Relaxed structures from a DFT study of Rh on Ta's site at the 1/2⟨111⟩ edge dislocation in Ta (Im-3m)

They can include metastable forms and reference structures, such as a clean host or a free molecule. Learned potentials proposed many of the starting structures, and made any amorphous part.

The defect in the dipole's cell (RhTa413), relaxed in PBEsol with the first 230 atoms held:
414
Lattice="32.7401 0 0 0.522 27.8847 -2.6796 0 0 8.0389" pbc="T T T"
Ta 11.855 17.828 -1.352
Ta 14.636 17.769 -1.359
Ta 14.77 22.425 -1.352
Ta 9.01 22.459 -1.354
Ta 11.891 22.471 -1.352
Ta 6.016 26.922 -1.368
Ta 8.977 27.024 -1.365
Ta 6.289 17.736 -1.341
Ta 9.064 17.816 -1.35
Ta 11.919 27.045 -1.347
Ta 14.866 26.98 -1.337
Ta 6.184 5.792 -0.051
Ta 9.29 5.956 -0.074
Ta 5.526 10.532 -0.064
Ta 8.22 10.731 -0.057
Ta 18.372 1.148 -0.014
Ta 6.456 1.334 -0.024
Ta 15.372 1.312 -0.002
Ta 9.433 1.44 -0.022
Ta 12.394 1.43 0
Ta 24.4 5.441 -0.013
Ta 30.16 5.448 -0.01
Ta 0.31 5.53 -0.017
Ta 21.514 5.519 -0.007
Ta 3.221 5.647 -0.031
Ta 18.609 5.633 0.006
Ta 15.654 5.775 0.022
Ta 24.496 10.09 -0.008
Ta 27.282 10.057 -0.012
Ta 30.071 10.093 -0.016
Ta 21.73 10.191 0.004
Ta 32.836 10.195 -0.029
Ta 2.827 10.346 -0.049
Ta 18.999 10.337 0.022
Ta 16.301 10.52 0.037
Ta 13.612 10.721 0.035
Ta 10.917 10.816 -0.008
Ta 5.425 15.317 -0.012
Ta 16.416 15.313 -0.011
Ta 8.166 15.443 -0.017
Ta 13.68 15.44 -0.005
Ta 10.923 15.487 -0.01
Ta 8.097 20.133 -0.005
Ta 13.757 20.134 -0.019
Ta 16.574 20.053 -0.031
Ta 10.927 20.164 -0.012
Ta 8.014 24.724 -0.022
Ta 13.852 24.733 -0.004
Ta 10.933 24.766 -0.014
Ta 12.561 5.95 0.053
Ta 7.46 8.271 1.176
Ta 10.058 8.4 1.231
Ta 20.44 3.291 1.316
Ta 2.375 3.358 1.334
Ta 17.459 3.445 1.331
Ta 5.379 3.523 1.317
Ta 14.437 3.62 1.349
Ta 8.407 3.675 1.308
Ta 11.422 3.705 1.332
Ta 26.337 7.727 1.329
Ta 29.168 7.74 1.324
Ta 23.509 7.775 1.338
Ta 31.992 7.807 1.313
Ta 2.052 7.918 1.29
Ta 4.8 8.064 1.252
Ta 20.884 12.626 1.33
Ta 1.853 12.686 1.319
Ta 18.179 12.797 1.345
Ta 4.556 12.866 1.307
Ta 7.261 13.045 1.297
Ta 10 13.134 1.318
Ta 15.557 17.735 1.316
Ta 7.211 17.77 1.335
Ta 9.994 17.827 1.328
Ta 12.784 17.816 1.326
Ta 7.087 22.419 1.327
Ta 15.732 22.398 1.326
Ta 9.971 22.469 1.326
Ta 12.85 22.462 1.329
Ta 15.854 26.941 1.343
Ta 7.006 26.964 1.311
Ta 9.959 27.041 1.319
Ta 12.899 27.032 1.338
Ta 20.7 7.869 1.353
Ta 17.931 8 1.388
Ta 15.235 8.176 1.435
Ta 15.479 12.982 1.357
Ta 12.756 13.113 1.352
Ta 12.629 8.385 1.503
Ta 4.202 5.692 2.644
Ta 7.202 5.856 2.614
Ta 10.363 5.958 2.646
Ta 1.011 10.242 2.645
Ta 3.728 10.404 2.624
Ta 6.424 10.602 2.617
Ta 9.121 10.777 2.63
Ta 4.454 1.229 2.664
Ta 16.371 1.258 2.674
Ta 7.45 1.376 2.654
Ta 13.385 1.398 2.68
Ta 10.42 1.453 2.664
Ta 25.359 5.426 2.667
Ta 22.477 5.488 2.669
Ta 31.122 5.47 2.668
Ta 1.277 5.566 2.659
Ta 19.581 5.592 2.681
Ta 16.645 5.724 2.694
Ta 13.601 5.907 2.734
Ta 25.423 10.071 2.669
Ta 28.213 10.061 2.667
Ta 30.996 10.12 2.661
Ta 22.649 10.151 2.679
Ta 19.905 10.285 2.695
Ta 17.199 10.456 2.713
Ta 14.51 10.66 2.716
Ta 11.815 10.803 2.696
Ta 17.322 15.259 2.665
Ta 6.336 15.366 2.664
Ta 14.595 15.405 2.675
Ta 9.084 15.467 2.664
Ta 11.843 15.481 2.672
Ta 9.04 20.15 2.671
Ta 14.699 20.112 2.657
Ta 11.871 20.161 2.666
Ta 8.988 24.746 2.66
Ta 14.828 24.707 2.678
Ta 11.906 24.763 2.67
Ta 8.321 8.349 3.827
Ta 5.696 8.124 3.917
Ta 3.371 3.411 4.008
Ta 18.457 3.39 4.005
Ta 6.389 3.582 3.99
Ta 15.448 3.561 4.022
Ta 9.412 3.696 3.997
Ta 12.428 3.689 4.02
Ta 27.281 7.724 4.008
Ta 0.189 7.84 3.988
Ta 21.633 7.833 4.026
Ta 24.45 7.754 4.015
Ta 30.111 7.757 4.001
Ta 2.975 7.963 3.957
Ta 10.906 8.393 4.021
Ta 2.755 12.745 3.994
Ta 19.079 12.739 4.021
Ta 5.456 12.93 3.983
Ta 16.379 12.921 4.033
Ta 8.17 13.087 3.979
Ta 10.92 13.139 4.009
Ta 13.668 13.081 4.038
Ta 16.476 17.695 3.991
Ta 8.136 17.797 4.011
Ta 10.925 17.831 4.008
Ta 13.711 17.797 4.004
Ta 8.049 22.442 4.005
Ta 13.809 22.446 4.009
Ta 10.931 22.473 4.006
Ta 16.845 26.896 4.022
Ta 7.993 26.998 3.992
Ta 10.939 27.048 4.005
Ta 13.882 27.01 4.021
Ta 18.849 7.953 4.055
Ta 16.126 8.109 4.093
Ta 13.497 8.335 4.184
Ta 17.372 1.202 5.349
Ta 5.456 1.284 5.339
Ta 8.444 1.413 5.335
Ta 29.198 5.43 5.35
Ta 23.439 5.462 5.347
Ta 32.085 5.498 5.346
Ta 2.246 5.605 5.333
Ta 5.189 5.74 5.317
Ta 8.249 5.922 5.276
Ta 26.352 10.06 5.348
Ta 29.143 10.073 5.346
Ta 31.918 10.155 5.336
Ta 1.921 10.292 5.318
Ta 4.627 10.466 5.299
Ta 7.32 10.672 5.3
Ta 10.018 10.806 5.327
Ta 18.225 15.203 5.339
Ta 7.25 15.409 5.342
Ta 10.004 15.482 5.346
Ta 12.814 20.15 5.343
Ta 15.638 20.085 5.333
Ta 9.983 20.16 5.349
Ta 7.038 24.697 5.336
Ta 9.961 24.76 5.342
Ta 11.407 1.449 5.353
Ta 14.378 1.357 5.36
Ta 20.549 5.554 5.356
Ta 17.63 5.677 5.368
Ta 14.644 5.837 5.394
Ta 11.507 5.959 5.377
Ta 23.571 10.117 5.355
Ta 20.815 10.236 5.369
Ta 18.097 10.394 5.388
Ta 15.404 10.589 5.397
Ta 12.712 10.77 5.39
Ta 4.518 15.263 5.351
Ta 15.508 15.362 5.352
Ta 12.762 15.465 5.354
Ta 7.156 20.11 5.358
Ta 15.805 24.675 5.359
Ta 12.879 24.753 5.352
Ta 9.189 8.391 6.52
Ta 3.892 8.011 6.624
Ta 6.586 8.191 6.572
Ta 1.382 3.31 6.697
Ta 19.451 3.338 6.679
Ta 4.373 3.466 6.682
Ta 16.456 3.501 6.696
Ta 7.401 3.637 6.664
Ta 10.419 3.708 6.684
Ta 13.432 3.663 6.708
Ta 25.393 7.737 6.691
Ta 28.225 7.728 6.686
Ta 22.569 7.802 6.701
Ta 31.052 7.78 6.677
Ta 1.123 7.877 6.66
Ta 19.771 7.909 6.722
Ta 19.98 12.682 6.695
Ta 3.656 12.804 6.67
Ta 17.279 12.858 6.708
Ta 6.357 12.991 6.659
Ta 14.575 13.037 6.719
Ta 9.083 13.117 6.666
Ta 11.839 13.132 6.7
Ta 17.023 8.051 6.76
Ta 14.357 8.252 6.83
Ta 11.758 8.401 6.805
Ta 25.497 17.124 -1.397
Ta 22.806 17.293 -1.405
Ta 20.11 17.487 -1.396
Ta 17.391 17.649 -1.373
Ta 23.581 22.038 -1.4
Ta 26.68 21.983 -1.389
Ta 20.584 22.205 -1.375
Ta 17.66 22.331 -1.361
Ta 26.809 26.433 -1.353
Ta 23.829 26.532 -1.369
Ta 20.838 26.683 -1.356
Ta 3.018 26.766 -1.355
Ta 28.185 17.137 -1.328
Ta 30.882 17.215 -1.302
Ta 0.838 17.421 -1.297
Ta 3.547 17.597 -1.319
Ta 29.94 21.96 -1.296
Ta 33.011 22.142 -1.313
Ta 3.218 22.283 -1.335
Ta 6.122 22.392 -1.35
Ta 29.76 26.462 -1.337
Ta 32.747 26.596 -1.338
Ta 17.842 26.844 -1.342
Ta 24.709 19.535 -0.193
Ta 22.08 19.77 -0.105
Ta 19.36 19.929 -0.06
Ta 27.271 0.835 -0.01
Ta 24.33 0.878 -0.026
Ta 30.215 0.892 0.004
Ta 0.446 1.01 0.002
Ta 21.368 0.987 -0.027
Ta 3.45 1.173 -0.011
Ta 27.279 5.414 -0.011
Ta 24.546 14.809 -0.041
Ta 27.287 14.774 -0.014
Ta 30.028 14.817 0.016
Ta 21.831 14.962 -0.04
Ta 32.746 14.956 0.017
Ta 2.71 15.145 0.002
Ta 19.127 15.144 -0.026
Ta 27.303 19.607 -0.008
Ta 2.493 19.925 0.041
Ta 5.278 20.05 0.009
Ta 28.775 24.148 0.018
Ta 25.749 24.214 -0.036
Ta 22.757 24.318 -0.031
Ta 31.804 24.282 0.015
Ta 2.091 24.471 -0.008
Ta 19.758 24.493 -0.012
Ta 5.072 24.624 -0.024
Ta 16.787 24.637 0
Ta 32.513 19.76 0.096
Ta 29.898 19.532 0.163
Ta 26.305 3.122 1.328
Ta 29.222 3.14 1.335
Ta 23.384 3.178 1.318
Ta 32.152 3.224 1.34
Ta 26.366 12.416 1.324
Ta 29.119 12.431 1.331
Ta 23.615 12.482 1.32
Ta 31.866 12.524 1.332
Ta 26.399 17.125 1.292
Ta 23.702 17.22 1.281
Ta 21.007 17.425 1.278
Ta 18.301 17.598 1.3
Ta 24.637 21.96 1.251
Rh 27.803 22.056 1.333
Ta 21.566 22.154 1.295
Ta 4.19 22.325 1.339
Ta 18.629 22.293 1.314
Ta 27.789 26.409 1.33
Ta 24.832 26.473 1.321
Ta 30.752 26.494 1.334
Ta 21.842 26.622 1.321
Ta 1.011 26.654 1.333
Ta 4.017 26.821 1.319
Ta 18.842 26.79 1.334
Ta 29.081 17.151 1.371
Ta 31.78 17.274 1.376
Ta 1.741 17.481 1.378
Ta 4.457 17.648 1.351
Ta 30.955 22.001 1.403
Ta 1.26 22.191 1.357
Ta 25.581 19.492 2.509
Ta 22.975 19.705 2.545
Ta 25.459 14.788 2.644
Ta 22.734 14.902 2.636
Ta 20.029 15.086 2.648
Ta 20.277 19.882 2.606
Ta 17.508 20.015 2.641
Ta 26.807 24.137 2.64
Ta 23.78 24.25 2.638
Ta 25.314 0.847 2.658
Ta 28.253 0.841 2.671
Ta 22.355 0.944 2.652
Ta 31.203 0.918 2.685
Ta 1.446 1.063 2.678
Ta 19.371 1.094 2.661
Ta 28.238 5.418 2.669
Ta 28.204 14.78 2.677
Ta 30.939 14.847 2.699
Ta 0.907 15.019 2.692
Ta 3.613 15.204 2.677
Ta 28.167 19.612 2.718
Ta 3.416 19.97 2.709
Ta 6.216 20.084 2.683
Ta 29.831 24.233 2.696
Ta 20.754 24.434 2.66
Ta 32.829 24.357 2.683
Ta 3.087 24.529 2.665
Ta 17.771 24.594 2.678
Ta 6.055 24.663 2.655
Ta 30.772 19.579 2.842
Ta 0.677 19.82 2.752
Ta 24.36 3.148 4
Ta 27.276 3.115 4.009
Ta 21.425 3.246 3.995
Ta 30.194 3.159 4.017
Ta 0.394 3.263 4.02
Ta 24.53 12.449 3.999
Ta 27.283 12.412 4.006
Ta 30.036 12.452 4.013
Ta 21.792 12.573 4.005
Ta 32.777 12.573 4.008
Ta 27.295 17.128 3.996
Ta 24.601 17.166 3.96
Ta 21.907 17.364 3.954
Ta 2.641 17.542 4.05
Ta 19.208 17.545 3.971
Ta 5.37 17.696 4.024
Ta 25.653 21.933 3.954
Ta 28.941 21.987 4.049
Ta 22.56 22.102 3.964
Ta 32.005 22.083 4.048
Ta 2.239 22.241 4.027
Ta 19.603 22.249 3.988
Ta 5.157 22.36 4.014
Ta 16.696 22.366 4.003
Ta 25.819 26.448 3.995
Ta 28.769 26.44 4.012
Ta 22.842 26.568 3.994
Ta 31.755 26.558 4.025
Ta 2.017 26.714 4.01
Ta 19.839 26.735 4.008
Ta 5.018 26.873 3.996
Ta 29.982 17.162 4.059
Ta 32.677 17.351 4.065
Ta 26.451 19.517 5.243
Ta 23.846 19.635 5.186
Ta 26.29 0.836 5.346
Ta 23.345 0.899 5.331
Ta 20.371 1.037 5.336
Ta 26.319 5.415 5.347
Ta 23.637 14.849 5.314
Ta 26.373 14.775 5.334
Ta 20.93 15.026 5.323
Ta 21.181 19.83 5.271
Ta 18.437 19.975 5.311
Ta 24.778 24.22 5.321
Ta 27.791 24.174 5.347
Ta 21.759 24.381 5.334
Ta 4.082 24.577 5.34
Ta 29.231 0.856 5.359
Ta 32.195 0.965 5.364
Ta 2.45 1.12 5.353
Ta 29.116 14.794 5.367
Ta 31.844 14.895 5.38
Ta 1.807 15.086 5.366
Ta 1.577 19.877 5.416
Ta 4.344 20.013 5.378
Ta 30.805 24.247 5.374
Ta 1.087 24.419 5.357
Ta 18.763 24.544 5.352
Ta 29.01 19.538 5.491
Ta 31.625 19.695 5.49
Ta 25.332 3.133 6.682
Ta 28.249 3.125 6.69
Ta 22.405 3.21 6.675
Ta 31.171 3.191 6.698
Ta 25.448 12.428 6.68
Ta 28.202 12.418 6.688
Ta 22.702 12.524 6.682
Ta 30.952 12.483 6.693
Ta 0.945 12.628 6.683

The defect in the dipole's cell (RhTa413), relaxed in PBEsol with the first 230 atoms held:
414
Lattice="32.7401 0 0 0.522 27.8847 -2.6796 0 0 8.0389" pbc="T T T"
Ta 11.855 17.828 -1.352
Ta 14.636 17.769 -1.359
Ta 6.124 22.392 -1.351
Ta 14.77 22.425 -1.352
Ta 9.01 22.459 -1.354
Ta 11.891 22.471 -1.352
Ta 20.839 26.683 -1.354
Ta 3.021 26.77 -1.357
Ta 6.016 26.922 -1.368
Ta 8.977 27.024 -1.365
Ta 6.289 17.736 -1.341
Ta 9.064 17.816 -1.35
Ta 17.841 26.846 -1.341
Ta 11.919 27.045 -1.347
Ta 14.866 26.98 -1.337
Ta 6.184 5.792 -0.051
Ta 9.29 5.956 -0.074
Ta 5.526 10.532 -0.064
Ta 8.22 10.731 -0.057
Ta 27.271 0.84 -0.009
Ta 24.329 0.877 -0.025
Ta 30.217 0.892 0.003
Ta 0.45 1.016 0.001
Ta 21.366 0.99 -0.026
Ta 18.372 1.148 -0.014
Ta 3.452 1.175 -0.011
Ta 6.456 1.334 -0.024
Ta 15.372 1.312 -0.002
Ta 9.433 1.44 -0.022
Ta 12.394 1.43 0
Ta 24.4 5.441 -0.013
Ta 27.278 5.415 -0.011
Ta 30.16 5.448 -0.01
Ta 0.31 5.53 -0.017
Ta 21.514 5.519 -0.007
Ta 3.221 5.647 -0.031
Ta 18.609 5.633 0.006
Ta 15.654 5.775 0.022
Ta 16.301 10.52 0.037
Ta 13.612 10.721 0.035
Ta 10.917 10.816 -0.008
Ta 8.166 15.443 -0.017
Ta 13.68 15.44 -0.005
Ta 10.923 15.487 -0.01
Ta 8.097 20.133 -0.005
Ta 13.757 20.134 -0.019
Ta 10.927 20.164 -0.012
Ta 5.075 24.625 -0.025
Ta 16.786 24.638 0.001
Ta 8.014 24.724 -0.022
Ta 13.852 24.733 -0.004
Ta 10.933 24.766 -0.014
Ta 12.561 5.95 0.053
Ta 7.46 8.271 1.176
Ta 10.058 8.4 1.231
Ta 26.304 3.124 1.326
Ta 29.222 3.143 1.336
Ta 23.382 3.18 1.318
Ta 32.152 3.226 1.341
Ta 20.44 3.291 1.316
Ta 2.375 3.358 1.334
Ta 17.459 3.445 1.331
Ta 5.379 3.523 1.317
Ta 14.437 3.62 1.349
Ta 8.407 3.675 1.308
Ta 11.422 3.705 1.332
Ta 2.052 7.918 1.29
Ta 4.8 8.064 1.252
Ta 7.261 13.045 1.297
Ta 10 13.134 1.318
Ta 15.557 17.735 1.316
Ta 7.211 17.77 1.335
Ta 9.994 17.827 1.328
Ta 12.784 17.816 1.326
Ta 7.087 22.419 1.327
Ta 15.732 22.398 1.326
Ta 9.971 22.469 1.326
Ta 12.85 22.462 1.329
Ta 1.018 26.662 1.331
Ta 4.022 26.824 1.318
Ta 18.84 26.792 1.334
Ta 15.854 26.941 1.343
Ta 7.006 26.964 1.311
Ta 9.959 27.041 1.319
Ta 12.899 27.032 1.338
Ta 17.931 8 1.388
Ta 15.235 8.176 1.435
Ta 15.479 12.982 1.357
Ta 12.756 13.113 1.352
Ta 12.629 8.385 1.503
Ta 4.202 5.692 2.644
Ta 7.202 5.856 2.614
Ta 10.363 5.958 2.646
Ta 6.424 10.602 2.617
Ta 9.121 10.777 2.63
Ta 28.251 0.848 2.677
Ta 22.357 0.944 2.652
Ta 25.311 0.855 2.658
Ta 31.204 0.927 2.684
Ta 1.449 1.067 2.677
Ta 19.371 1.094 2.661
Ta 4.454 1.229 2.664
Ta 16.371 1.258 2.674
Ta 7.45 1.376 2.654
Ta 13.385 1.398 2.68
Ta 10.42 1.453 2.664
Ta 25.359 5.426 2.667
Ta 28.238 5.42 2.67
Ta 22.477 5.488 2.669
Ta 31.122 5.47 2.668
Ta 1.277 5.566 2.659
Ta 19.581 5.592 2.681
Ta 16.645 5.724 2.694
Ta 13.601 5.907 2.734
Ta 17.199 10.456 2.713
Ta 14.51 10.66 2.716
Ta 11.815 10.803 2.696
Ta 6.336 15.366 2.664
Ta 14.595 15.405 2.675
Ta 9.084 15.467 2.664
Ta 11.843 15.481 2.672
Ta 6.216 20.083 2.682
Ta 9.04 20.15 2.671
Ta 14.699 20.112 2.657
Ta 11.871 20.161 2.666
Ta 17.771 24.595 2.679
Ta 6.058 24.664 2.655
Ta 8.988 24.746 2.66
Ta 14.828 24.707 2.678
Ta 11.906 24.763 2.67
Ta 8.321 8.349 3.827
Ta 5.696 8.124 3.917
Ta 27.276 3.122 4.009
Ta 21.424 3.248 3.995
Ta 24.357 3.154 4
Ta 30.196 3.165 4.017
Ta 0.395 3.265 4.02
Ta 3.371 3.411 4.008
Ta 18.457 3.39 4.005
Ta 6.389 3.582 3.99
Ta 15.448 3.561 4.022
Ta 9.412 3.696 3.997
Ta 12.428 3.689 4.02
Ta 2.975 7.963 3.957
Ta 10.906 8.393 4.021
Ta 5.456 12.93 3.983
Ta 16.379 12.921 4.033
Ta 8.17 13.087 3.979
Ta 10.92 13.139 4.009
Ta 13.668 13.081 4.038
Ta 8.136 17.797 4.011
Ta 10.925 17.831 4.008
Ta 13.711 17.797 4.004
Ta 5.159 22.36 4.012
Ta 8.049 22.442 4.005
Ta 13.809 22.446 4.009
Ta 16.695 22.367 4.003
Ta 10.931 22.473 4.006
Ta 2.019 26.716 4.007
Ta 19.839 26.737 4.01
Ta 5.021 26.875 3.994
Ta 16.845 26.896 4.022
Ta 7.993 26.998 3.992
Ta 10.939 27.048 4.005
Ta 13.882 27.01 4.021
Ta 18.849 7.953 4.055
Ta 16.126 8.109 4.093
Ta 13.497 8.335 4.184
Ta 26.291 0.843 5.343
Ta 23.344 0.906 5.332
Ta 20.37 1.039 5.337
Ta 17.372 1.202 5.349
Ta 5.456 1.284 5.339
Ta 8.444 1.413 5.335
Ta 26.318 5.417 5.347
Ta 29.198 5.43 5.35
Ta 23.439 5.462 5.347
Ta 32.085 5.498 5.346
Ta 2.246 5.605 5.333
Ta 5.189 5.74 5.317
Ta 8.249 5.922 5.276
Ta 4.627 10.466 5.299
Ta 7.32 10.672 5.3
Ta 10.018 10.806 5.327
Ta 7.25 15.409 5.342
Ta 10.004 15.482 5.346
Ta 12.814 20.15 5.343
Ta 15.638 20.085 5.333
Ta 9.983 20.16 5.349
Ta 4.088 24.581 5.337
Ta 7.038 24.697 5.336
Ta 9.961 24.76 5.342
Ta 29.233 0.866 5.36
Ta 32.195 0.968 5.363
Ta 2.45 1.121 5.352
Ta 11.407 1.449 5.353
Ta 14.378 1.357 5.36
Ta 20.549 5.554 5.356
Ta 17.63 5.677 5.368
Ta 14.644 5.837 5.394
Ta 11.507 5.959 5.377
Ta 15.404 10.589 5.397
Ta 12.712 10.77 5.39
Ta 15.508 15.362 5.352
Ta 12.762 15.465 5.354
Ta 7.156 20.11 5.358
Ta 15.805 24.675 5.359
Ta 12.879 24.753 5.352
Ta 9.189 8.391 6.52
Ta 3.892 8.011 6.624
Ta 6.586 8.191 6.572
Ta 25.331 3.135 6.682
Ta 28.249 3.129 6.692
Ta 22.405 3.211 6.675
Ta 31.172 3.193 6.699
Ta 1.382 3.31 6.697
Ta 19.451 3.338 6.679
Ta 4.373 3.466 6.682
Ta 16.456 3.501 6.696
Ta 7.401 3.637 6.664
Ta 10.419 3.708 6.684
Ta 13.432 3.663 6.708
Ta 19.771 7.909 6.722
Ta 6.357 12.991 6.659
Ta 14.575 13.037 6.719
Ta 9.083 13.117 6.666
Ta 11.839 13.132 6.7
Ta 17.023 8.051 6.76
Ta 14.357 8.252 6.83
Ta 11.758 8.401 6.805
Ta 25.49 17.113 -1.376
Ta 28.172 17.083 -1.357
Ta 22.813 17.295 -1.403
Ta 20.113 17.49 -1.388
Ta 17.391 17.65 -1.373
Ta 26.717 21.903 -1.381
Ta 23.571 22.044 -1.396
Ta 20.582 22.205 -1.372
Ta 17.661 22.331 -1.36
Ta 26.805 26.431 -1.357
Ta 23.837 26.525 -1.364
Ta 30.872 17.223 -1.329
Ta 0.832 17.426 -1.307
Ta 3.541 17.598 -1.324
Ta 29.975 21.969 -1.283
Ta 33.02 22.149 -1.323
Ta 3.221 22.284 -1.339
Ta 29.766 26.474 -1.338
Ta 32.754 26.607 -1.343
Ta 24.717 19.54 -0.176
Ta 22.087 19.772 -0.09
Ta 19.363 19.93 -0.058
Ta 24.495 10.094 -0.01
Ta 27.282 10.066 -0.012
Ta 30.07 10.097 -0.014
Ta 21.732 10.194 0.004
Ta 32.834 10.199 -0.029
Ta 2.825 10.346 -0.048
Ta 19 10.338 0.021
Ta 24.549 14.814 -0.031
Ta 27.286 14.759 -0.013
Ta 30.025 14.812 0.007
Ta 21.833 14.968 -0.033
Ta 32.742 14.966 0.008
Ta 2.706 15.148 0
Ta 19.131 15.147 -0.025
Ta 5.424 15.316 -0.012
Ta 16.417 15.312 -0.01
Ta 27.295 19.471 -0.017
Ta 2.486 19.925 0.036
Ta 5.277 20.05 0.007
Ta 16.576 20.052 -0.03
Ta 25.785 24.19 -0.026
Ta 28.798 24.184 0.001
Ta 22.765 24.321 -0.027
Ta 31.821 24.307 0.005
Ta 2.099 24.479 -0.013
Ta 19.755 24.495 -0.009
Ta 32.501 19.765 0.07
Ta 29.873 19.532 0.155
Ta 26.338 7.73 1.33
Ta 29.168 7.742 1.324
Ta 23.51 7.777 1.338
Ta 31.991 7.808 1.313
Ta 26.366 12.418 1.326
Ta 29.121 12.432 1.33
Ta 23.609 12.483 1.319
Ta 31.869 12.528 1.331
Ta 20.886 12.63 1.33
Ta 1.85 12.69 1.32
Ta 18.181 12.799 1.345
Ta 4.555 12.867 1.308
Ta 26.404 17.085 1.328
Ta 23.708 17.228 1.305
Ta 21.012 17.429 1.286
Ta 4.454 17.649 1.349
Ta 18.305 17.6 1.302
Ta 24.6 21.978 1.263
Ta 21.566 22.16 1.302
Ta 4.192 22.323 1.336
Ta 18.63 22.293 1.316
Ta 27.789 26.429 1.332
Ta 24.828 26.485 1.315
Ta 30.758 26.511 1.342
Ta 21.841 26.626 1.321
Ta 20.701 7.87 1.352
Ta 29.087 17.109 1.351
Ta 31.769 17.29 1.381
Ta 1.732 17.488 1.367
Ta 27.851 21.903 1.355
Ta 31.009 22.033 1.376
Ta 1.267 22.195 1.351
Ta 25.579 19.509 2.496
Ta 1.008 10.245 2.646
Ta 3.727 10.405 2.624
Ta 22.739 14.915 2.65
Ta 22.979 19.7 2.574
Ta 20.278 19.885 2.61
Ta 17.508 20.016 2.643
Ta 23.775 24.263 2.648
Ta 25.423 10.078 2.669
Ta 28.212 10.07 2.667
Ta 30.993 10.127 2.662
Ta 22.65 10.154 2.679
Ta 19.906 10.286 2.694
Ta 25.447 14.771 2.65
Ta 28.196 14.771 2.683
Ta 30.927 14.856 2.691
Ta 0.905 15.029 2.686
Ta 20.029 15.087 2.651
Ta 3.611 15.205 2.676
Ta 17.322 15.259 2.665
Ta 0.66 19.825 2.738
Ta 3.411 19.97 2.704
Ta 26.789 24.17 2.663
Ta 29.801 24.205 2.689
Ta 20.754 24.439 2.665
Ta 32.832 24.367 2.678
Ta 3.096 24.532 2.662
Ta 28.141 19.436 2.779
Ta 30.724 19.614 2.808
Ta 27.281 7.728 4.007
Ta 0.188 7.842 3.988
Ta 21.634 7.835 4.025
Ta 24.452 7.757 4.014
Ta 30.11 7.76 4.001
Ta 27.283 12.416 4.006
Ta 24.531 12.458 4.002
Ta 30.035 12.459 4.01
Ta 21.793 12.58 4.006
Ta 32.776 12.582 4.007
Ta 2.752 12.747 3.994
Ta 19.082 12.741 4.02
Rh 27.287 17.038 4.005
Ta 24.626 17.167 3.977
Ta 29.953 17.163 4.037
Ta 21.912 17.363 3.962
Ta 2.636 17.544 4.041
Ta 19.209 17.546 3.977
Ta 5.368 17.695 4.024
Ta 16.478 17.695 3.991
Ta 25.658 21.921 3.953
Ta 22.556 22.107 3.977
Ta 32.027 22.096 4.041
Ta 2.248 22.241 4.025
Ta 19.602 22.25 3.991
Ta 28.776 26.444 4.019
Ta 25.818 26.451 3.996
Ta 22.842 26.572 3.998
Ta 31.753 26.555 4.02
Ta 32.671 17.358 4.056
Ta 28.918 21.916 4.061
Ta 26.45 19.435 5.229
Ta 23.866 19.622 5.211
Ta 26.353 10.069 5.348
Ta 29.142 10.08 5.346
Ta 31.916 10.158 5.335
Ta 1.92 10.294 5.318
Ta 26.377 14.772 5.331
Ta 23.648 14.858 5.324
Ta 20.931 15.03 5.328
Ta 18.228 15.203 5.34
Ta 21.188 19.831 5.279
Ta 18.439 19.975 5.313
Ta 24.784 24.215 5.327
Ta 21.758 24.382 5.339
Ta 23.574 10.123 5.353
Ta 20.818 10.239 5.367
Ta 18.098 10.395 5.388
Ta 29.126 14.769 5.364
Ta 31.836 14.913 5.365
Ta 1.806 15.086 5.364
Ta 4.518 15.262 5.351
Ta 31.61 19.692 5.445
Ta 1.57 19.88 5.407
Ta 4.343 20.013 5.373
Ta 27.794 24.167 5.352
Ta 30.81 24.251 5.369
Ta 1.097 24.424 5.352
Ta 18.76 24.546 5.355
Ta 29.009 19.505 5.515
Ta 25.394 7.74 6.691
Ta 28.224 7.731 6.685
Ta 22.57 7.803 6.701
Ta 31.051 7.782 6.677
Ta 1.122 7.878 6.66
Ta 25.445 12.432 6.682
Ta 28.2 12.418 6.686
Ta 22.699 12.527 6.683
Ta 30.958 12.484 6.694
Ta 0.945 12.633 6.683
Ta 19.983 12.685 6.694
Ta 3.653 12.805 6.67
Ta 17.28 12.858 6.708
